Relaxed structures from a DFT study of a Si dangling bond (backed by two Si and one Ge, a model of the Pb1 centre) near the interface of SiO2 on Si0.75Ge0.25(001) strained to Si

They can include metastable forms and reference structures, such as a clean host or a free molecule. Learned potentials proposed many of the starting structures, and made any amorphous part.

A reaction's end (Ge20H7O69Si113, charge +1), relaxed in r2SCAN:
209
Lattice="10.8886 0 0 0 10.8886 0 0.5327 0.1803 30.2467" pbc="T T T"
O 8.331 2.712 0.245
O 2.818 8.2 0.152
Si 4.403 4.117 0.63
Si 1.659 7.104 0.587
Si 3.939 9.322 0.623
Si 1.284 1.282 0.705
Si 9.143 9.105 0.741
Si 7.253 1.568 0.754
Si 9.446 3.784 0.829
Si 7.453 7.38 0.753
Si 2.815 5.419 1.84
Si 5.583 8.207 1.936
Si 2.83 0.044 1.964
Si 5.685 2.772 2.045
Si 8.323 5.528 1.96
Si 0.097 8.206 1.958
Si 8.294 10.853 2.089
Si 0.051 2.614 2.172
Si 4.217 1.409 3.317
Si 1.503 4.077 3.312
Si 4.204 6.78 3.251
Si 1.471 9.558 3.333
Si 7 4.155 3.388
Si 9.701 6.81 3.368
Si 6.853 9.556 3.401
Si 9.615 1.284 3.511
Si 2.871 8.178 4.644
Si 2.878 2.766 4.702
Ge 5.534 5.451 4.733
Si 8.298 8.193 4.701
Si 8.312 2.763 4.771
Ge 0.141 5.417 4.752
Ge 0.125 10.825 4.831
Ge 5.508 10.915 4.781
Ge 1.52 1.4 6.14
Si 4.192 4.085 6.147
Ge 1.536 6.842 6.12
Ge 6.944 6.845 6.135
Si 4.153 9.506 6.132
Ge 6.93 1.416 6.165
Si 9.662 4.068 6.171
Si 9.611 9.484 6.181
Si 11.015 2.73 7.546
Si 5.548 2.763 7.54
Si 8.303 5.44 7.514
Si 2.869 5.454 7.53
Si 5.542 8.199 7.517
Si 11.005 8.162 7.522
Si 2.842 10.879 7.524
Si 8.291 10.893 7.535
Si 4.183 1.388 8.861
Si 9.638 1.375 8.906
Si 1.51 4.077 8.88
Si 6.949 4.09 8.89
Si 4.202 6.837 8.9
Si 9.65 6.805 8.874
Si 1.476 9.52 8.883
Si 6.914 9.542 8.882
Si 8.293 8.178 10.214
Si 2.875 2.745 10.257
Si 8.302 2.753 10.28
Ge 5.571 5.444 10.279
Ge 11.004 5.415 10.259
Si 2.849 8.205 10.271
Ge 5.52 10.913 10.257
Ge 10.99 10.866 10.291
Ge 1.53 1.377 11.673
Ge 6.89 1.421 11.684
Si 4.207 4.077 11.677
Si 9.657 4.074 11.69
Ge 1.51 6.795 11.671
Ge 6.971 6.843 11.682
Si 9.591 9.486 11.65
Si 4.163 9.575 11.676
Si 11.052 2.748 13.039
Si 10.933 8.108 13.006
Si 5.555 8.244 12.988
Si 8.207 10.837 12.993
Si 5.518 2.774 13.132
Si 2.912 5.437 13.069
Si 8.337 5.444 13.077
Si 2.851 10.908 13.128
Si 9.643 1.296 14.239
Si 1.411 9.438 14.315
Si 1.577 4.048 14.424
Si 4.266 6.898 14.365
Si 6.877 9.521 14.435
Si 6.923 4.184 14.459
Si 9.622 6.818 14.495
Si 4.183 1.417 14.552
Si 8.153 2.512 15.561
Si 10.89 10.75 15.597
Si 2.802 8.165 15.693
Ge 11.123 5.462 15.783
Si 8.264 8.224 15.824
Ge 5.756 5.767 15.853
Ge 5.528 10.871 15.902
Si 3.061 2.963 15.962
O 1.06 0.915 16.281
H 8.895 3.331 16.774
Si 4.216 4.612 17.1
Si 1.832 6.601 17.135
Si 3.922 9.594 17.124
Si 9.416 9.761 17.111
Si 7.213 1.092 17.177
Si 10.365 3.782 17.224
Si 0.894 1.95 17.502
O 2.399 2.558 17.478
Ge 6.932 7.188 17.516
O 3.018 5.6 17.661
O 8.361 10.915 17.652
H 2.992 10.528 17.815
O 6.804 2.025 18.439
O 5.044 4.011 18.364
O 1.101 7.232 18.44
O 10.005 8.997 18.434
H 9.973 4.13 18.602
Si 5.332 8.569 18.632
O 0.348 1.138 18.778
Si 6.349 3.429 19.113
O 7.608 4.469 19.094
O 9.588 6.458 19.196
Si 10.64 7.704 19.192
Si 8.015 6.035 19.388
O 5.936 9.876 19.441
O 4.762 7.542 19.779
Si 10.966 1.232 20.38
O 5.898 3.145 20.617
O 9.376 1.195 20.731
O 11.063 8.163 20.677
O 0.734 2.625 20.831
Si 5.66 10.436 20.949
O 4.683 0.829 20.994
O 7.735 6.304 20.969
O 0.747 10.79 21.021
O 3.305 3.018 21.218
Si 4.572 7.695 21.392
Si 4.753 2.378 21.467
O 7.073 10.909 21.539
O 1.614 4.994 21.608
O 3.047 7.301 21.744
Si 10.963 9.453 21.655
Si 1.82 3.377 21.765
O 4.95 9.229 21.773
Si 8.62 0.277 21.853
O 9.383 9.738 21.89
O 5.533 6.698 22.211
Si 7.023 6.12 22.427
Si 2.342 6.09 22.558
O 6.997 4.565 22.889
O 5.235 2.54 23.002
O 0.811 9.161 23.047
O 8.734 1.006 23.277
O 1.537 2.829 23.252
O 3.487 5.258 23.342
O 7.727 6.986 23.594
O 1.34 6.684 23.667
Si 6.215 3.514 23.857
H 1.96 3.232 24.019
Si 0.676 8.051 24.214
O 10.028 7.745 24.503
Si 8.092 1.217 24.741
O 7.211 2.575 24.709
O 5.338 4.376 24.907
Si 3.916 5.13 24.888
Si 8.587 7.225 24.948
O 7.191 10.802 25.132
O 2.739 4.209 25.528
O 1.374 8.586 25.547
O 4.03 6.584 25.567
O 8.711 5.814 25.748
O 9.326 1.428 25.761
O 7.96 8.374 25.909
O 5.441 8.831 25.933
Si 6.882 9.563 26.144
H 2.817 10.601 26.074
O 0.757 2.695 26.378
Si 4.547 7.673 26.654
Si 2.152 9.442 26.678
Si 2.031 3.575 26.837
Si 10.159 2.24 26.876
O 9.357 3.614 27.215
Si 8.967 5.192 27.224
O 3.269 8.424 27.307
O 3.115 2.629 27.567
O 6.921 10.198 27.64
O 5.283 4.168 27.652
O 1.627 4.795 27.807
O 5.415 6.847 27.756
O 1.099 9.969 27.791
O 10.181 6.04 27.916
O 5.371 1.462 27.968
O 10.36 1.205 28.114
O 7.606 5.361 28.07
Si 4.564 2.834 28.247
Si 6.022 5.457 28.331
Si 6.154 0.247 28.713
Si 0.58 5.547 28.776
Si 11.024 10.778 28.806
O 9.91 9.757 29.41
O 1.381 6.751 29.499
O 5.105 10.209 29.533
H 7.702 7.329 29.565
O 7.226 0.946 29.695
O 4.412 3.129 29.836
O 10.919 4.475 29.847
O 5.759 5.38 29.937
H 2.336 2.405 29.959
O 0.954 0.342 30.122

A reaction's end (Ge20H7O69Si113, charge +1), relaxed in r2SCAN:
209
Lattice="10.8886 0 0 0 10.8886 0 0.5327 0.1803 30.2467" pbc="T T T"
O 8.321 2.717 0.244
O 2.811 8.205 0.151
Si 4.41 4.112 0.632
Si 1.654 7.107 0.586
Si 3.934 9.326 0.62
Si 1.286 1.285 0.703
Si 7.45 7.386 0.749
Si 9.142 9.11 0.74
Si 7.249 1.569 0.759
Si 9.437 3.788 0.823
Si 2.812 5.419 1.832
Si 5.578 8.21 1.932
Si 2.829 0.048 1.964
Si 8.316 5.532 1.957
Si 0.093 8.208 1.959
Si 5.682 2.77 2.053
Si 8.291 10.855 2.091
Si 0.043 2.615 2.164
Si 4.198 6.783 3.245
Si 4.211 1.41 3.321
Si 1.496 4.079 3.305
Si 1.466 9.563 3.331
Si 6.995 4.16 3.388
Si 9.694 6.814 3.365
Si 6.846 9.558 3.398
Si 9.61 1.288 3.509
Si 2.864 8.18 4.64
Si 2.868 2.769 4.699
Ge 0.131 5.417 4.747
Ge 5.526 5.454 4.731
Si 8.289 8.194 4.699
Si 8.305 2.765 4.769
Ge 0.119 10.828 4.829
Ge 5.502 10.916 4.781
Ge 1.51 1.405 6.138
Si 4.181 4.088 6.143
Ge 1.526 6.842 6.113
Ge 6.933 6.849 6.133
Si 4.144 9.508 6.129
Ge 6.922 1.419 6.162
Si 9.649 4.072 6.17
Si 9.601 9.486 6.177
Si 11.002 2.735 7.542
Si 5.537 2.765 7.536
Si 8.285 5.44 7.514
Si 2.857 5.456 7.525
Si 5.531 8.201 7.516
Si 10.993 8.16 7.516
Si 2.833 10.882 7.52
Si 8.281 10.895 7.531
Si 4.175 1.39 8.858
Si 9.622 1.382 8.9
Si 1.498 4.079 8.875
Si 6.926 4.093 8.894
Si 4.188 6.84 8.896
Si 9.636 6.804 8.869
Si 1.464 9.521 8.873
Si 6.902 9.545 8.879
Si 8.278 8.176 10.208
Si 2.862 2.748 10.251
Si 8.282 2.753 10.28
Ge 5.542 5.447 10.288
Ge 10.988 5.411 10.253
Si 2.836 8.211 10.263
Ge 5.511 10.916 10.257
Ge 10.977 10.87 10.274
Si 9.577 9.498 11.633
Ge 1.522 1.372 11.658
Ge 6.868 1.429 11.693
Si 4.171 4.076 11.692
Si 9.639 4.074 11.684
Ge 1.488 6.806 11.657
Ge 6.957 6.842 11.677
Si 4.151 9.576 11.67
Si 11.022 2.72 13.022
Si 10.92 8.13 12.986
Si 5.54 8.241 12.983
Si 8.196 10.838 12.986
Si 5.494 2.787 13.143
Si 8.316 5.438 13.07
Si 2.867 5.455 13.077
Si 2.844 10.912 13.125
Si 9.628 1.282 14.247
Si 1.411 9.436 14.306
Si 1.524 4.022 14.425
Si 4.251 6.896 14.365
Si 6.861 9.528 14.421
Si 6.928 4.157 14.457
Si 9.607 6.834 14.458
Si 4.162 1.424 14.56
Si 10.896 10.74 15.598
Si 8.278 2.643 15.656
Si 2.809 8.181 15.699
Ge 11.072 5.512 15.814
Ge 5.751 5.747 15.828
Si 8.246 8.22 15.802
Ge 5.557 10.911 15.894
Si 3.014 2.976 15.964
O 1.075 0.852 16.351
Si 10.14 3.555 16.616
Si 4.22 4.598 17.088
Si 1.857 6.6 17.141
Si 3.952 9.621 17.117
Si 9.413 9.738 17.089
Si 7.278 1.122 17.155
Si 0.807 1.992 17.465
O 2.286 2.653 17.467
Ge 6.919 7.171 17.49
O 8.373 10.896 17.641
O 3.039 5.602 17.659
H 3.023 10.548 17.82
O 5.047 3.977 18.344
O 6.798 1.983 18.444
O 1.115 7.216 18.442
O 10.011 8.97 18.407
Si 5.344 8.566 18.622
O 11.134 1.295 18.79
O 7.63 4.432 19.023
Si 6.36 3.403 19.087
O 9.591 6.411 19.109
Si 10.628 7.665 19.159
H 9.835 3.712 19.33
Si 8.02 6 19.333
H 10.483 4.024 19.519
O 5.964 9.852 19.451
O 4.758 7.532 19.756
Si 10.949 1.217 20.399
O 5.932 3.15 20.605
O 11.006 8.084 20.667
O 9.366 1.189 20.777
O 7.754 6.26 20.921
O 0.71 10.704 20.896
O 4.706 0.828 20.98
O 0.791 2.51 20.983
Si 5.662 10.419 20.952
O 3.351 3.028 21.225
Si 4.572 7.675 21.371
Si 4.795 2.375 21.461
Si 10.938 9.401 21.608
O 7.064 10.881 21.58
O 1.607 4.929 21.684
O 3.054 7.246 21.718
Si 1.882 3.319 21.848
O 4.918 9.217 21.757
Si 8.613 0.246 21.879
O 9.368 9.703 21.879
O 5.564 6.701 22.181
Si 7.053 6.114 22.391
Si 2.354 6.061 22.576
O 7.021 4.569 22.882
O 5.284 2.529 22.994
O 0.814 9.143 22.992
O 8.753 0.954 23.31
O 1.694 2.766 23.346
O 3.519 5.257 23.359
O 7.777 6.987 23.546
O 1.369 6.69 23.68
Si 6.249 3.514 23.853
H 2.092 3.22 24.098
Si 0.698 8.068 24.194
O 10.054 7.76 24.516
O 7.253 2.584 24.705
Si 8.106 1.21 24.761
O 5.369 4.366 24.91
Si 3.949 5.125 24.904
Si 8.604 7.231 24.922
O 7.178 10.818 25.161
O 1.409 8.65 25.499
O 2.771 4.211 25.551
O 4.061 6.58 25.578
O 8.717 5.821 25.728
O 9.339 1.419 25.781
O 7.952 8.374 25.875
O 5.436 8.84 25.959
H 2.86 10.627 26.126
Si 6.883 9.562 26.154
O 0.767 2.706 26.389
Si 4.547 7.674 26.672
Si 2.164 9.46 26.677
Si 10.169 2.248 26.885
Si 2.044 3.578 26.853
O 9.359 3.622 27.206
Si 8.971 5.201 27.206
O 3.252 8.411 27.308
O 3.122 2.625 27.581
O 5.289 4.171 27.657
O 6.936 10.182 27.657
O 1.64 4.8 27.82
O 5.409 6.853 27.782
O 1.086 9.97 27.775
O 10.189 6.046 27.896
O 5.386 1.461 27.961
O 10.371 1.223 28.131
O 7.61 5.375 28.053
Si 4.577 2.83 28.249
Si 6.029 5.459 28.335
Si 6.158 0.242 28.714
Si 0.577 5.553 28.772
Si 11.029 10.782 28.804
O 9.912 9.767 29.411
O 1.37 6.76 29.501
O 5.096 10.213 29.527
H 7.7 7.335 29.561
O 7.221 0.942 29.704
O 4.428 3.119 29.84
O 10.903 4.483 29.837
O 5.779 5.368 29.943
H 2.337 2.415 29.962
O 0.976 0.334 30.114

A reaction's end (Ge20H7O69Si113, charge +1), relaxed in r2SCAN:
209
Lattice="10.8886 0 0 0 10.8886 0 0.5327 0.1803 30.2467" pbc="T T T"
O 8.331 2.715 0.244
O 2.817 8.203 0.151
Si 4.403 4.121 0.632
Si 1.658 7.108 0.587
Si 3.939 9.324 0.621
Si 1.285 1.286 0.705
Si 9.144 9.109 0.739
Si 7.253 1.571 0.754
Si 9.446 3.786 0.826
Si 7.453 7.384 0.751
Si 2.811 5.421 1.839
Si 5.582 8.209 1.935
Si 2.832 0.047 1.962
Si 5.685 2.776 2.046
Si 8.323 5.531 1.957
Si 0.097 8.209 1.958
Si 8.293 10.855 2.087
Si 0.049 2.615 2.171
Si 4.203 6.782 3.25
Si 4.217 1.412 3.317
Si 1.5 4.079 3.312
Si 1.472 9.562 3.332
Si 7.001 4.159 3.388
Si 9.7 6.813 3.366
Si 6.851 9.558 3.399
Si 9.613 1.285 3.51
Si 2.87 8.18 4.643
Si 2.876 2.768 4.7
Ge 5.533 5.453 4.733
Si 8.296 8.195 4.7
Ge 5.507 0.029 4.78
Si 8.31 2.763 4.77
Ge 0.136 5.419 4.751
Ge 0.124 10.827 4.83
Ge 1.518 1.402 6.139
Si 4.189 4.087 6.146
Ge 1.533 6.843 6.117
Ge 6.941 6.848 6.134
Si 4.151 9.509 6.131
Ge 6.928 1.418 6.165
Si 9.658 4.068 6.171
Si 9.608 9.485 6.18
Si 11.013 2.734 7.544
Si 5.543 2.764 7.54
Si 8.295 5.437 7.513
Si 2.866 5.456 7.528
Si 5.541 8.202 7.516
Si 11.002 8.161 7.519
Si 2.841 10.881 7.523
Si 8.289 10.894 7.533
Si 4.181 1.389 8.865
Si 9.633 1.382 8.901
Si 1.512 4.076 8.881
Si 6.937 4.093 8.894
Si 4.199 6.841 8.898
Si 9.647 6.798 8.868
Si 1.473 9.521 8.878
Si 6.912 9.544 8.882
Si 8.29 8.169 10.204
Si 2.878 2.749 10.263
Si 8.29 2.752 10.28
Ge 5.556 5.448 10.286
Ge 10.999 5.408 10.256
Si 2.847 8.209 10.267
Ge 5.52 10.917 10.262
Ge 10.99 10.874 10.279
Si 9.584 9.492 11.623
Ge 1.53 1.378 11.669
Ge 6.885 1.425 11.696
Si 4.203 4.078 11.7
Si 9.648 4.072 11.687
Ge 1.507 6.794 11.66
Ge 6.965 6.844 11.681
Si 4.16 9.577 11.677
Si 11.011 2.708 13.03
Si 10.942 8.133 12.972
Si 5.549 8.242 12.99
Si 8.211 10.825 12.979
Si 2.891 5.444 13.084
Si 8.319 5.433 13.074
Si 2.856 10.919 13.129
Si 5.532 2.793 13.158
Si 9.607 1.271 14.248
Si 1.416 9.442 14.305
Si 1.543 4.001 14.412
Si 4.275 6.89 14.378
Si 9.591 6.866 14.444
Si 6.866 9.536 14.425
Si 6.961 4.161 14.5
Si 4.182 1.433 14.56
Si 10.903 10.747 15.596
Si 8.333 2.627 15.664
Ge 0.354 5.634 15.657
Si 2.848 8.217 15.688
Si 8.255 8.249 15.819
Ge 5.777 5.76 15.86
Ge 5.576 10.931 15.901
Si 3.037 2.982 15.964
O 1.106 0.876 16.293
H 10.314 4.894 16.888
Si 4.218 4.62 17.097
Si 3.97 9.652 17.12
Si 9.423 9.768 17.115
Si 7.283 1.156 17.163
Si 9.95 3.371 17.153
Si 1.894 6.671 17.154
Si 0.871 1.936 17.487
O 2.333 2.629 17.469
Ge 6.94 7.199 17.52
O 3.039 5.631 17.664
O 8.379 10.926 17.662
H 3.025 10.567 17.817
O 6.805 2.033 18.448
O 5.005 3.982 18.367
O 1.105 7.239 18.444
O 9.983 8.966 18.432
H 9.515 3.639 18.537
Si 5.341 8.583 18.631
O 0.371 1.127 18.787
Si 6.314 3.421 19.125
O 7.535 4.5 19.136
O 9.605 6.399 19.164
Si 10.626 7.677 19.188
Si 8.016 6.042 19.397
O 5.948 9.87 19.466
O 4.739 7.549 19.757
Si 10.959 1.207 20.383
O 5.862 3.121 20.624
O 9.364 1.16 20.718
O 11.032 8.128 20.68
O 0.705 2.598 20.865
O 4.667 0.8 21.027
O 7.779 6.339 20.982
Si 5.656 10.417 20.974
O 0.733 10.756 21.015
O 3.277 2.981 21.24
Si 4.562 7.674 21.375
Si 4.731 2.354 21.487
O 1.602 4.97 21.623
O 7.061 10.898 21.577
O 3.039 7.274 21.731
Si 10.947 9.423 21.655
Si 1.797 3.352 21.788
O 4.947 9.2 21.784
Si 8.615 0.257 21.859
O 9.369 9.713 21.897
O 5.53 6.662 22.165
Si 7.026 6.116 22.417
Si 2.34 6.068 22.56
O 7.007 4.556 22.866
O 5.227 2.537 23.015
O 0.805 9.134 23.042
O 8.756 0.995 23.277
O 1.518 2.817 23.281
O 3.493 5.244 23.339
O 7.687 6.983 23.61
O 1.349 6.666 23.676
Si 6.225 3.514 23.847
H 1.957 3.218 24.04
Si 0.667 8.028 24.213
O 10.015 7.714 24.478
Si 8.106 1.217 24.736
O 7.227 2.576 24.693
O 5.36 4.385 24.9
Si 3.931 5.127 24.885
Si 8.574 7.218 24.948
O 7.2 10.806 25.131
O 2.759 4.206 25.535
O 4.043 6.587 25.553
O 1.343 8.571 25.554
O 9.335 1.431 25.76
O 8.697 5.81 25.753
O 7.97 8.378 25.91
O 5.448 8.836 25.933
H 2.8 10.585 26.046
Si 6.89 9.567 26.144
O 0.76 2.706 26.381
Si 4.552 7.674 26.646
Si 2.141 9.432 26.668
Si 2.037 3.581 26.842
Si 10.164 2.244 26.877
O 9.355 3.613 27.219
Si 8.963 5.19 27.228
O 3.266 8.419 27.292
O 3.113 2.631 27.578
O 6.927 10.202 27.64
O 5.282 4.17 27.653
O 1.632 4.806 27.805
O 5.415 6.848 27.751
O 1.104 9.969 27.791
O 10.179 6.04 27.914
O 5.371 1.463 27.967
O 10.367 1.208 28.113
O 7.604 5.36 28.079
Si 4.566 2.834 28.25
Si 6.02 5.459 28.331
Si 6.155 0.249 28.712
Si 0.579 5.551 28.775
Si 11.029 10.78 28.804
O 9.914 9.761 29.409
O 1.376 6.757 29.5
O 5.106 10.209 29.53
H 7.701 7.333 29.563
O 7.224 0.949 29.696
O 4.418 3.128 29.84
O 10.921 4.476 29.844
O 5.752 5.386 29.937
H 2.335 2.414 29.963
O 0.96 0.344 30.119

A reaction's end (Ge20H7O69Si113, charge +1), relaxed in r2SCAN:
209
Lattice="10.8886 0 0 0 10.8886 0 0.5327 0.1803 30.2467" pbc="T T T"
O 2.825 8.198 0.154
O 8.332 2.713 0.254
Si 4.391 4.093 0.636
Si 1.672 7.103 0.599
Si 3.946 9.319 0.626
Si 1.279 1.259 0.687
Si 9.146 9.08 0.742
Si 7.259 1.564 0.761
Si 7.45 7.369 0.756
Si 9.445 3.775 0.858
Si 2.816 5.41 1.843
Si 5.585 8.201 1.937
Si 2.832 0.041 1.957
Si 5.677 2.753 2.046
Si 8.315 5.521 1.967
Si 0.099 8.195 1.963
Si 8.302 10.842 2.079
Si 0.059 2.594 2.17
Si 4.204 6.775 3.246
Si 4.213 1.399 3.317
Si 1.501 4.069 3.307
Si 1.47 9.557 3.326
Si 6.989 4.147 3.381
Si 9.7 6.803 3.366
Si 6.856 9.553 3.393
Si 9.617 1.27 3.505
Si 2.869 8.175 4.632
Si 2.878 2.763 4.695
Ge 0.138 5.409 4.744
Ge 5.531 5.448 4.726
Si 8.299 8.191 4.692
Si 8.31 2.755 4.754
Ge 0.127 10.818 4.827
Ge 5.509 10.91 4.773
Ge 1.516 1.401 6.126
Si 4.189 4.085 6.137
Ge 1.532 6.84 6.104
Ge 6.942 6.844 6.117
Si 4.15 9.503 6.116
Ge 6.929 1.416 6.152
Si 9.655 4.062 6.155
Si 9.608 9.481 6.171
Si 11.011 2.732 7.528
Si 5.548 2.766 7.525
Si 8.297 5.437 7.491
Si 2.866 5.456 7.513
Si 5.542 8.199 7.495
Si 11.003 8.159 7.507
Si 2.84 10.88 7.503
Si 8.291 10.896 7.519
Si 4.177 1.392 8.838
Si 9.642 6.801 8.848
Si 9.633 1.381 8.886
Si 1.507 4.08 8.858
Si 6.943 4.098 8.873
Si 4.201 6.844 8.875
Si 1.47 9.528 8.86
Si 6.909 9.545 8.857
Si 2.872 2.75 10.233
Ge 10.993 5.411 10.229
Si 2.851 8.217 10.239
Si 8.289 8.179 10.18
Ge 5.515 10.917 10.229
Si 8.299 2.762 10.258
Ge 5.562 5.457 10.259
Ge 10.991 10.879 10.268
Ge 1.502 6.813 11.616
Si 9.585 9.49 11.606
Ge 1.528 1.391 11.651
Ge 6.871 1.431 11.65
Si 4.201 4.086 11.651
Si 9.66 4.073 11.668
Ge 6.968 6.855 11.654
Si 4.152 9.592 11.653
Si 8.221 10.86 12.937
Si 11.037 2.736 13.026
Si 2.865 5.434 13.016
Si 8.333 5.455 13.034
Si 10.947 8.134 12.953
Si 5.55 8.258 12.965
Si 5.515 2.789 13.104
Si 2.85 10.933 13.114
Si 9.596 1.31 14.219
Si 4.189 6.927 14.286
Si 1.395 9.471 14.288
Si 1.536 4.079 14.4
Si 6.981 4.129 14.404
Si 9.672 6.808 14.417
Si 6.833 9.607 14.384
Si 4.161 1.468 14.539
Si 10.886 10.798 15.577
Si 8.373 2.688 15.655
Ge 5.691 5.682 15.691
Si 2.774 8.193 15.667
Si 8.367 8.323 15.663
Ge 11.074 5.442 15.804
Ge 5.569 0.114 15.9
Si 3.005 3.008 15.952
O 1.045 0.965 16.268
Si 10.039 3.663 16.978
Ge 6.687 7.423 16.976
Si 3.907 9.692 17.03
Si 7.301 1.254 17.149
Si 4.184 4.638 17.096
Si 1.792 6.62 17.103
Si 9.414 9.828 17.109
Si 0.783 2.046 17.453
O 2.29 2.668 17.451
O 3.019 5.669 17.633
O 8.344 10.964 17.641
H 2.973 10.591 17.762
H 9.53 4.046 18.307
O 6.868 2.172 18.428
O 5.026 4.079 18.368
O 1.076 7.274 18.407
O 9.944 9 18.419
Si 5.282 8.628 18.542
O 11.198 1.205 18.753
Si 6.331 3.528 19.145
O 7.488 4.683 19.219
O 9.591 6.475 19.249
Si 10.629 7.735 19.183
H 7.239 7.146 19.408
O 5.976 9.865 19.366
O 4.76 7.552 19.649
Si 8.133 6.05 19.836
Si 10.967 1.28 20.356
O 5.872 3.144 20.629
O 9.386 1.25 20.744
O 11.082 8.216 20.654
O 0.742 2.665 20.816
O 4.697 0.771 20.937
Si 5.713 10.409 20.888
O 0.751 10.835 21.005
O 3.308 2.946 21.258
Si 4.699 7.63 21.284
O 8.222 5.985 21.445
Si 4.761 2.309 21.463
O 7.102 10.933 21.474
O 1.701 4.998 21.598
Si 10.973 9.496 21.643
O 3.19 7.26 21.711
O 5.088 9.151 21.707
Si 8.631 0.316 21.845
Si 1.832 3.376 21.77
O 5.739 6.589 21.941
O 9.393 9.776 21.881
Si 2.435 6.092 22.538
Si 7.09 5.998 22.614
O 5.252 2.386 23.002
O 0.793 9.176 23.048
O 6.904 4.479 23.113
O 8.7 1.027 23.282
O 1.499 2.857 23.257
O 3.573 5.271 23.35
O 1.417 6.716 23.615
O 7.534 6.953 23.835
H 1.845 3.303 24.038
Si 6.123 3.351 23.971
Si 0.652 8.023 24.177
O 9.996 7.644 24.391
Si 8.101 1.148 24.774
O 7.129 2.438 24.833
Si 3.877 5.073 24.918
O 5.163 4.116 25.015
Si 8.604 7.178 25.035
O 7.281 10.679 25.136
O 2.583 4.29 25.508
O 4.123 6.51 25.594
O 1.279 8.529 25.561
O 9.344 1.401 25.772
O 8.783 5.754 25.793
O 5.524 8.758 25.967
H 2.774 10.531 25.992
O 8.077 8.328 26.055
Si 6.956 9.497 26.203
O 0.747 2.67 26.422
Si 2.128 9.387 26.644
Si 4.586 7.629 26.673
Si 2.013 3.574 26.845
Si 10.155 2.201 26.912
O 3.272 8.383 27.247
O 9.35 3.564 27.284
Si 8.996 5.15 27.279
O 3.168 2.648 27.481
O 5.341 4.164 27.683
O 6.947 10.194 27.667
O 5.418 6.838 27.825
O 1.127 9.938 27.794
O 1.655 4.751 27.879
O 5.377 1.455 27.976
O 10.21 6.005 27.953
O 10.358 1.151 28.133
O 7.635 5.372 28.111
Si 4.583 2.837 28.234
Si 6.052 5.452 28.379
Si 6.161 0.245 28.724
Si 0.606 5.529 28.82
Si 11.036 10.726 28.812
O 9.923 9.699 29.403
O 1.4 6.754 29.508
O 5.109 10.204 29.534
H 7.699 7.331 29.567
O 7.229 0.948 29.702
O 4.377 3.135 29.82
H 2.305 2.359 29.903
O 10.941 4.475 29.901
O 5.786 5.356 29.981
O 0.951 0.29 30.138
